Relaxed surfaces of AlFe2Pt3 (Cmmm)

Miller indices refer to the conventional cell with roughly a = 3.9 Å, b = 11.8 Å, c = 3.6 Å. A slab's termination, or an adsorbate's site, needn't be the most stable one. Unless it was free, the lattice is the bulk crystal's, which may come from another functional.

A (131) slab (10 Al, 20 Fe and 30 Pt atoms), relaxed in r2SCAN:
60
Lattice="8.2937 0 0 -2.7568 9.1539 0 0 0 23.1492" pbc="T T F"
Fe 5.397 0.626 7.091
Al -0.012 0.672 7.077
Fe 2.884 0.695 7.086
Pt 4.149 3.057 7.112
Fe -0.129 5.202 7.091
Al 2.756 5.249 7.077
Fe 5.653 5.272 7.086
Pt -1.376 7.634 7.112
Pt 6.893 2.846 7.239
Pt 1.376 2.966 7.206
Pt 1.368 7.423 7.239
Pt 4.144 7.543 7.206
Pt 1.389 0.689 9.31
Pt 6.902 0.661 9.343
Al 0.005 2.915 9.338
Fe 2.885 2.935 9.333
Fe 5.382 2.895 9.347
Pt 1.377 5.238 9.343
Pt 4.157 5.266 9.31
Fe -0.143 7.472 9.347
Al 2.774 7.492 9.338
Fe 5.653 7.512 9.333
Pt 4.134 0.556 9.358
Pt -1.391 5.133 9.358
Pt 1.387 3.411 11.523
Pt 4.156 7.988 11.523
Fe 0.098 1.097 11.576
Fe 2.658 1.103 11.573
Al 5.525 1.1 11.575
Pt 4.138 3.366 11.626
Pt 6.909 3.388 11.575
Al 0 5.677 11.575
Fe 2.867 5.674 11.576
Fe 5.427 5.68 11.573
Pt -1.387 7.943 11.626
Pt 1.384 7.965 11.575
Pt 1.368 1.511 13.84
Pt 4.149 1.539 13.807
Pt 6.916 1.644 13.791
Fe 2.641 3.842 13.816
Fe 0.143 3.882 13.802
Al 5.52 3.862 13.811
Pt -1.377 6.116 13.807
Pt 4.136 6.088 13.84
Pt 1.391 6.221 13.791
Al -0.005 8.439 13.811
Fe 5.409 8.419 13.816
Fe 2.912 8.459 13.802
Pt 4.149 3.811 15.943
Pt 6.926 3.931 15.91
Pt -1.376 8.388 15.943
Pt 1.401 8.508 15.91
Pt 1.376 3.72 16.037
Pt 4.145 8.297 16.037
Fe -0.128 1.505 16.063
Al 2.769 1.528 16.072
Fe 5.654 1.574 16.059
Fe 2.641 6.082 16.063
Al 5.538 6.105 16.072
Fe 0.129 6.151 16.059

A (010) slab (4 Al, 8 Fe and 12 Pt atoms), relaxed in r2SCAN with the first 8 atoms held:
24
Lattice="3.6044 0 0 0 7.9047 0 0 0 24.1019" pbc="T T F"
Fe 0 0.141 10.981
Fe 0 4.093 10.981
Pt 1.802 2.078 11.073
Pt 1.802 6.031 11.073
Pt 1.802 0.119 13.029
Al 0 2.095 13.029
Pt 1.802 4.072 13.029
Al 0 6.048 13.029
Al 0 3.941 7.077
Al 0 7.894 7.077
Pt 1.802 1.977 7.155
Pt 1.802 5.929 7.155
Pt 1.802 0.02 9.088
Fe 0 1.965 9.105
Pt 1.802 3.973 9.088
Fe 0 5.917 9.105
Pt 1.802 2.115 14.968
Pt 1.802 6.067 14.968
Fe 0 0.095 15.118
Fe 0 4.047 15.118
Pt 1.802 0.224 16.919
Fe 0 2.284 16.943
Pt 1.802 4.177 16.919
Fe 0 6.237 16.943

A (111) slab (10 Al, 20 Fe and 30 Pt atoms), relaxed in r2SCAN with the first 20 atoms held:
60
Lattice="7.2401 0 0 1.3635 8.9397 0 0 0 26.3614" pbc="T T F"
Fe 0.446 1.471 11.428
Pt 6.153 3.63 11.434
Fe 4.747 5.941 11.428
Pt 3.215 8.1 11.434
Pt 5.12 1.219 12.321
Al 3.651 3.454 12.321
Pt 2.182 5.689 12.321
Al 7.953 7.924 12.321
Fe 2.555 0.967 13.215
Pt 1.15 3.278 13.208
Fe 6.857 5.436 13.215
Pt 5.451 7.748 13.208
Pt 7.297 0.887 14.04
Fe 5.891 3.198 14.033
Pt 4.359 5.357 14.04
Fe 2.953 7.668 14.033
Al 4.795 0.711 14.927
Pt 3.326 2.946 14.927
Al 1.857 5.181 14.927
Pt 7.628 7.416 14.927
Al 6.987 0.152 7.251
Al 4.048 4.622 7.251
Pt 5.46 2.473 7.353
Pt 2.522 6.943 7.353
Fe 3.043 2.092 7.983
Fe 7.345 6.561 7.983
Pt 1.681 4.384 8.084
Pt 5.983 8.854 8.084
Fe 6.445 4.325 8.73
Fe 3.506 8.795 8.73
Pt 0.601 1.977 8.797
Pt 4.903 6.447 8.797
Al 5.398 1.737 9.738
Al 2.459 6.207 9.738
Pt 3.942 3.992 9.789
Pt 8.244 8.462 9.789
Pt 2.938 1.542 10.574
Fe 1.387 3.695 10.614
Pt 7.24 6.012 10.574
Fe 5.689 8.165 10.614
Pt 2.334 0.512 15.809
Fe 0.801 2.686 15.846
Pt 6.635 4.982 15.809
Fe 5.102 7.155 15.846
Fe 7.093 0.475 16.621
Pt 5.525 2.601 16.605
Fe 4.155 4.945 16.621
Pt 2.587 7.07 16.605
Pt 4.594 0.122 17.531
Pt 1.656 4.592 17.531
Al 3.148 2.293 17.585
Al 7.45 6.763 17.585
Pt 0.824 2.096 18.388
Fe 6.464 4.216 18.438
Pt 5.125 6.566 18.388
Fe 3.525 8.686 18.438
Pt 4.013 4.121 19.009
Pt 8.315 8.591 19.009
Fe 5.567 2.005 19.1
Fe 2.629 6.475 19.1

A (151) slab (12 Al, 24 Fe and 36 Pt atoms), relaxed in r2SCAN with the first 30 atoms held:
72
Lattice="9.043 0 0 2.2048 10.4685 0 0 0 24.3375" pbc="T T F"
Pt 3.08 2.008 10.102
Pt 4.182 7.242 10.102
Al 5.067 0.335 10.673
Pt 5.619 2.952 10.673
Al 6.17 5.569 10.673
Pt 6.721 8.186 10.673
Pt 8.158 3.896 11.244
Pt 9.26 9.131 11.244
Fe 7.691 1.291 11.295
Fe 8.794 6.525 11.295
Fe 1.007 2.163 11.833
Fe 2.109 7.398 11.833
Pt 1.643 4.792 11.883
Pt 2.745 10.027 11.883
Pt 3.08 0.502 12.454
Al 3.631 3.12 12.454
Pt 4.182 5.737 12.454
Al 4.733 8.354 12.454
Pt 5.619 1.447 13.026
Pt 6.721 6.681 13.026
Fe 6.255 4.076 13.076
Fe 7.357 9.31 13.076
Fe 8.613 4.948 13.614
Fe 9.715 10.182 13.614
Pt 8.147 2.343 13.665
Pt 9.249 7.577 13.665
Al 1.092 0.67 14.236
Pt 1.643 3.287 14.236
Al 2.194 5.904 14.236
Pt 2.745 8.521 14.236
Al 8.94 0.204 7.201
Al 10.043 5.439 7.201
Pt 9.531 2.86 7.266
Pt 10.633 8.094 7.266
Fe 2.563 1.264 7.68
Pt 3.007 3.942 7.659
Fe 3.665 6.498 7.68
Pt 4.109 9.177 7.659
Fe 4.895 2.085 8.216
Fe 5.998 7.319 8.216
Pt 5.522 4.724 8.368
Pt 6.624 9.958 8.368
Pt 6.97 0.423 8.82
Al 7.507 3.028 8.781
Pt 8.072 5.657 8.82
Al 8.609 8.263 8.781
Pt 0.521 1.174 9.478
Fe 1.157 3.808 9.524
Pt 1.623 6.408 9.478
Fe 2.26 9.043 9.524
Fe 3.519 4.622 10.049
Fe 4.621 9.856 10.049
Pt 4.211 4.187 14.801
Pt 5.314 9.421 14.801
Fe 3.811 1.537 14.882
Fe 4.913 6.771 14.882
Pt 6.815 4.831 15.515
Pt 7.917 10.065 15.515
Fe 6.127 2.253 15.568
Fe 7.229 7.487 15.568
Pt 8.235 0.543 15.97
Pt 9.337 5.777 15.97
Al 8.746 3.187 16.086
Al 9.848 8.421 16.086
Pt 1.712 1.512 16.516
Pt 2.814 6.747 16.516
Fe 2.231 4.182 16.635
Fe 3.334 9.416 16.635
Fe 4.852 5.198 17.114
Fe 5.955 10.433 17.114
Pt 4.145 2.607 17.152
Pt 5.248 7.841 17.152
